Relaxed structures: Fm-3m NaF(100) on P-4m2 InGaP2(112) [zincblende (110)]

9 cells of NaF(100) on 2 of InGaP2(112), with [011] along [20-1]; the film is strained by +1.7% and −4.4% in the plane and +0.6% along its normal. The learned potential PET-MAD placed the film on the substrate, for up to three pairs of terminations. DFT then relaxed up to 6 Å on each side of the interface, with the rest of the substrate held and the rest of the film rigid, and the same atoms of each slab alone.

The interface (72 F, 22 Ga, 22 In, 72 Na and 44 P atoms), relaxed in r2SCAN+rVV10:
232
Lattice="5.6352 8.0219 0 -5.6352 8.0219 0 0 0 53.76" pbc="T T F"
P -1.456 9.679 7.236
P 4.179 9.679 7.236
P -1.682 5.893 7.392
P 3.953 5.893 7.392
In -0.378 3.819 7.899
In -0.378 11.841 7.899
Ga -0.401 7.747 7.965
Ga 5.234 7.747 7.965
In -2.817 9.8 9.412
In 2.818 9.8 9.412
Ga -2.827 5.791 9.488
Ga 2.808 5.791 9.488
P -4.233 7.706 9.455
P 1.402 7.706 9.455
P 1.413 3.874 9.633
P 1.413 11.896 9.633
P -1.415 5.732 11.436
P -1.415 13.754 11.436
Ga -0.019 3.798 11.557
In -0.017 7.838 11.561
P -1.452 9.914 11.585
P 4.183 9.914 11.585
Ga -0.019 11.82 11.557
In -0.017 15.859 11.561
P 1.409 3.742 13.451
In -2.818 5.833 13.536
In 2.818 5.833 13.536
Ga -2.818 9.844 13.536
Ga 2.818 9.844 13.536
P 1.409 11.764 13.451
P -4.226 7.925 13.621
P 1.409 7.925 13.621
In 0 3.854 15.541
Ga 0 7.865 15.541
P -1.409 9.784 15.456
P 4.226 9.784 15.456
In 0 11.876 15.541
Ga 0 15.887 15.541
P -1.409 5.945 15.626
P -1.409 13.967 15.626
Ga -2.818 5.886 17.547
Ga 2.818 5.885 17.547
P -4.226 7.805 17.462
P 1.409 7.805 17.462
In -2.818 9.896 17.547
In 2.818 9.896 17.547
P 1.409 3.966 17.631
P 1.409 11.988 17.631
P -1.409 5.826 19.467
P -1.409 13.848 19.467
Ga 0 3.906 19.552
In 0 7.917 19.552
P -1.409 10.009 19.637
P 4.226 10.009 19.637
Ga 0 11.928 19.552
In 0 15.939 19.552
P 1.409 3.846 21.472
P 1.409 11.868 21.472
In -2.818 5.938 21.557
In 2.818 5.938 21.557
P -4.226 8.029 21.642
P 1.409 8.029 21.642
Ga -2.818 9.949 21.557
Ga 2.818 9.949 21.557
In -0.009 3.933 23.54
P -1.423 9.872 23.483
P 4.186 9.881 23.502
Ga -0.008 15.998 23.544
P -1.409 6.035 23.649
Ga -0.004 7.964 23.562
In 0.009 11.954 23.586
P -1.387 14.065 23.63
P -4.21 7.885 25.466
P 1.417 7.883 25.495
P 1.497 4.055 25.596
Ga -2.817 5.971 25.581
Ga 2.864 6.006 25.558
In -2.749 9.948 25.643
In 2.777 10.011 25.624
P 1.373 12.107 25.724
Ga -0.335 4.028 27.003
In 5.277 7.944 27.226
In -0.167 7.872 27.457
Ga -0.278 12.029 27.46
P -1.641 5.834 27.62
P -1.416 2.126 27.721
P 3.922 5.887 27.663
P -1.452 10.031 27.784
F 0.445 12.031 29.348
F 0.824 7.545 29.494
Na -2.977 4.325 30.027
Na 3.136 7.861 30.231
Na 1.288 5.15 30.306
Na 0.592 9.711 30.283
F 5.343 8.265 30.351
Na -3.703 8.752 30.422
Na -1.972 11.369 30.413
Na -0.019 14.085 30.415
Na -0.659 2.481 30.525
F 1.528 2.933 30.516
F -3.492 6.491 30.542
Na -1.317 6.919 30.491
F -0.856 4.739 30.578
F 2.701 10.103 30.597
F 3.432 5.591 30.67
F -1.496 9.139 30.706
F 3.1 7.844 32.737
Na 5.318 8.258 32.714
F -0.621 2.466 32.812
Na 1.57 2.959 32.767
Na -0.949 4.701 32.792
F 1.244 5.216 32.775
Na 3.437 5.619 32.836
Na -3.432 6.49 32.776
F -1.214 6.947 32.802
F -3.767 8.729 32.796
F 0.621 9.635 32.762
Na 2.817 10.08 32.792
F -1.829 11.414 32.775
F 2.483 12.294 32.814
F 0.005 14.036 32.765
Na 0.943 7.42 32.879
Na -1.576 9.174 32.864
Na 0.341 11.845 32.911
Na -0.614 2.478 35.086
F 1.58 2.94 35.089
F -0.926 4.712 35.105
Na 1.256 5.161 35.093
F 3.453 5.611 35.107
F -3.434 6.499 35.099
Na -1.248 6.936 35.105
F 0.951 7.398 35.116
Na 3.148 7.843 35.087
F 5.325 8.271 35.073
Na -3.76 8.727 35.083
F -1.554 9.173 35.119
Na 0.637 9.621 35.113
F 2.819 10.062 35.103
Na -1.876 11.403 35.105
F 0.319 11.846 35.131
Na 2.524 12.294 35.104
Na 0.015 14.082 35.094
F -0.612 2.485 37.402
Na 1.58 2.931 37.402
Na -0.925 4.713 37.402
F 1.266 5.159 37.402
Na 3.458 5.605 37.402
Na -3.429 6.496 37.402
F -1.238 6.942 37.402
Na 0.953 7.387 37.402
F 3.145 7.833 37.402
Na 5.336 8.279 37.402
F -3.743 8.724 37.402
Na -1.551 9.17 37.402
F 0.64 9.616 37.402
Na 2.832 10.061 37.402
F -1.864 11.398 37.402
Na 0.327 11.844 37.402
F 2.519 12.29 37.402
F 0.014 14.072 37.402
Na -0.612 2.485 39.69
F 1.58 2.931 39.69
F -0.925 4.713 39.69
Na 1.266 5.159 39.69
F 3.458 5.605 39.69
F -3.429 6.496 39.69
Na -1.238 6.942 39.69
F 0.953 7.387 39.69
Na 3.145 7.833 39.69
F 5.336 8.279 39.69
Na -3.743 8.724 39.69
F -1.551 9.17 39.69
Na 0.64 9.616 39.69
F 2.832 10.061 39.69
Na -1.864 11.398 39.69
F 0.327 11.844 39.69
Na 2.519 12.29 39.69
Na 0.014 14.072 39.69
F -0.612 2.485 41.977
Na 1.58 2.931 41.977
Na -0.925 4.713 41.977
F 1.266 5.159 41.977
Na 3.458 5.605 41.977
Na -3.429 6.496 41.977
F -1.238 6.942 41.977
Na 0.953 7.387 41.977
F 3.145 7.833 41.977
Na 5.336 8.279 41.977
F -3.743 8.724 41.977
Na -1.551 9.17 41.977
F 0.64 9.616 41.977
Na 2.832 10.061 41.977
F -1.864 11.398 41.977
Na 0.327 11.844 41.977
F 2.519 12.29 41.977
F 0.014 14.072 41.977
Na -0.618 2.489 44.28
F 1.572 2.935 44.273
F -0.932 4.718 44.273
Na 1.26 5.163 44.28
F 3.451 5.609 44.273
F -3.437 6.5 44.273
Na -1.244 6.946 44.28
F 0.946 7.392 44.273
Na 3.139 7.837 44.28
F 5.329 8.283 44.273
Na -3.749 8.729 44.28
F -1.558 9.174 44.273
Na 0.634 9.62 44.28
F 2.825 10.066 44.273
Na -1.87 11.402 44.28
F 0.32 11.848 44.273
Na 2.513 12.294 44.28
Na 0.008 14.076 44.28
F -0.613 2.484 46.6
Na 1.579 2.929 46.562
Na -0.925 4.712 46.562
F 1.266 5.158 46.6
Na 3.458 5.603 46.562
Na -3.43 6.495 46.562
F -1.239 6.941 46.6
Na 0.953 7.386 46.562
F 3.144 7.832 46.6
Na 5.336 8.277 46.562
F -3.744 8.723 46.6
Na -1.552 9.169 46.562
F 0.639 9.615 46.6
Na 2.831 10.06 46.562
F -1.865 11.397 46.6
Na 0.327 11.842 46.562
F 2.518 12.289 46.6
F 0.013 14.071 46.6

The strained slab of Fm-3m NaF(100) alone (72 F and 72 Na atoms), relaxed in r2SCAN+rVV10:
144
Lattice="5.6352 8.0219 0 -5.6352 8.0219 0 0 0 30.24" pbc="T T F"
Na -0.559 2.452 7.092
F 1.633 2.898 7.077
F -0.871 4.681 7.078
Na 1.32 5.125 7.098
F 3.512 5.573 7.077
F -3.375 6.464 7.076
Na -1.183 6.91 7.091
F 1.008 7.355 7.077
Na 3.199 7.801 7.091
F 5.39 8.246 7.075
Na -3.689 8.691 7.091
F -1.497 9.138 7.075
Na 0.695 9.583 7.092
F 2.886 10.029 7.076
Na -1.81 11.367 7.092
F 0.381 11.812 7.076
Na 2.572 12.258 7.093
Na 0.068 14.039 7.092
F -0.558 2.454 9.386
Na 1.633 2.9 9.38
Na -0.871 4.681 9.384
F 1.321 5.128 9.387
Na 3.512 5.575 9.382
Na -3.375 6.466 9.383
F -1.183 6.911 9.387
Na 1.008 7.356 9.384
F 3.199 7.802 9.386
Na 5.391 8.247 9.383
F -3.689 8.694 9.386
Na -1.498 9.139 9.381
F 0.694 9.585 9.386
Na 2.885 10.031 9.382
F -1.81 11.368 9.386
Na 0.382 11.812 9.383
F 2.572 12.259 9.387
F 0.069 14.041 9.386
Na -0.556 2.455 11.685
F 1.635 2.901 11.685
F -0.87 4.684 11.686
Na 1.322 5.129 11.686
F 3.514 5.575 11.685
F -3.374 6.467 11.686
Na -1.182 6.912 11.686
F 1.009 7.358 11.686
Na 3.2 7.804 11.686
F 5.392 8.248 11.685
Na -3.688 8.695 11.686
F -1.496 9.141 11.685
Na 0.694 9.586 11.687
F 2.887 10.031 11.686
Na -1.81 11.369 11.685
F 0.382 11.814 11.686
Na 2.573 12.26 11.687
Na 0.069 14.042 11.686
F -0.555 2.456 13.985
Na 1.636 2.902 13.985
Na -0.868 4.685 13.985
F 1.323 5.13 13.985
Na 3.515 5.576 13.985
Na -3.373 6.467 13.985
F -1.181 6.913 13.985
Na 1.01 7.359 13.985
F 3.202 7.804 13.985
Na 5.393 8.25 13.985
F -3.686 8.695 13.985
Na -1.494 9.141 13.985
F 0.697 9.587 13.985
Na 2.889 10.033 13.985
F -1.807 11.37 13.985
Na 0.384 11.815 13.985
F 2.576 12.261 13.985
F 0.071 14.043 13.985
Na -0.555 2.456 16.272
F 1.636 2.902 16.272
F -0.868 4.685 16.272
Na 1.323 5.13 16.272
F 3.515 5.576 16.272
F -3.373 6.467 16.272
Na -1.181 6.913 16.272
F 1.01 7.359 16.272
Na 3.202 7.804 16.272
F 5.393 8.25 16.272
Na -3.686 8.695 16.272
F -1.494 9.141 16.272
Na 0.697 9.587 16.272
F 2.889 10.033 16.272
Na -1.807 11.37 16.272
F 0.384 11.815 16.272
Na 2.576 12.261 16.272
Na 0.071 14.043 16.272
F -0.555 2.456 18.559
Na 1.636 2.902 18.559
Na -0.868 4.685 18.559
F 1.323 5.13 18.559
Na 3.515 5.576 18.559
Na -3.373 6.467 18.559
F -1.181 6.913 18.559
Na 1.01 7.359 18.559
F 3.202 7.804 18.559
Na 5.393 8.25 18.559
F -3.686 8.695 18.559
Na -1.494 9.141 18.559
F 0.697 9.587 18.559
Na 2.889 10.033 18.559
F -1.807 11.37 18.559
Na 0.384 11.815 18.559
F 2.576 12.261 18.559
F 0.071 14.043 18.559
Na -0.561 2.46 20.862
F 1.629 2.906 20.855
F -0.875 4.689 20.855
Na 1.317 5.134 20.862
F 3.508 5.58 20.855
F -3.38 6.471 20.855
Na -1.187 6.917 20.862
F 1.003 7.363 20.855
Na 3.195 7.808 20.862
F 5.386 8.254 20.855
Na -3.692 8.7 20.862
F -1.501 9.145 20.855
Na 0.691 9.591 20.862
F 2.881 10.037 20.855
Na -1.814 11.374 20.862
F 0.377 11.819 20.855
Na 2.569 12.265 20.862
Na 0.065 14.047 20.862
Na 1.636 2.901 23.144
Na -0.869 4.683 23.144
Na 3.514 5.574 23.144
Na -3.373 6.466 23.144
Na 1.01 7.357 23.144
Na 5.393 8.248 23.144
Na -1.495 9.14 23.144
Na 2.888 10.031 23.144
Na 0.384 11.814 23.144
F -0.556 2.455 23.182
F 1.322 5.129 23.182
F -1.182 6.912 23.182
F 3.201 7.803 23.182
F -3.687 8.694 23.182
F 0.696 9.586 23.182
F -1.808 11.368 23.182
F 2.575 12.26 23.182
F 0.07 14.042 23.182
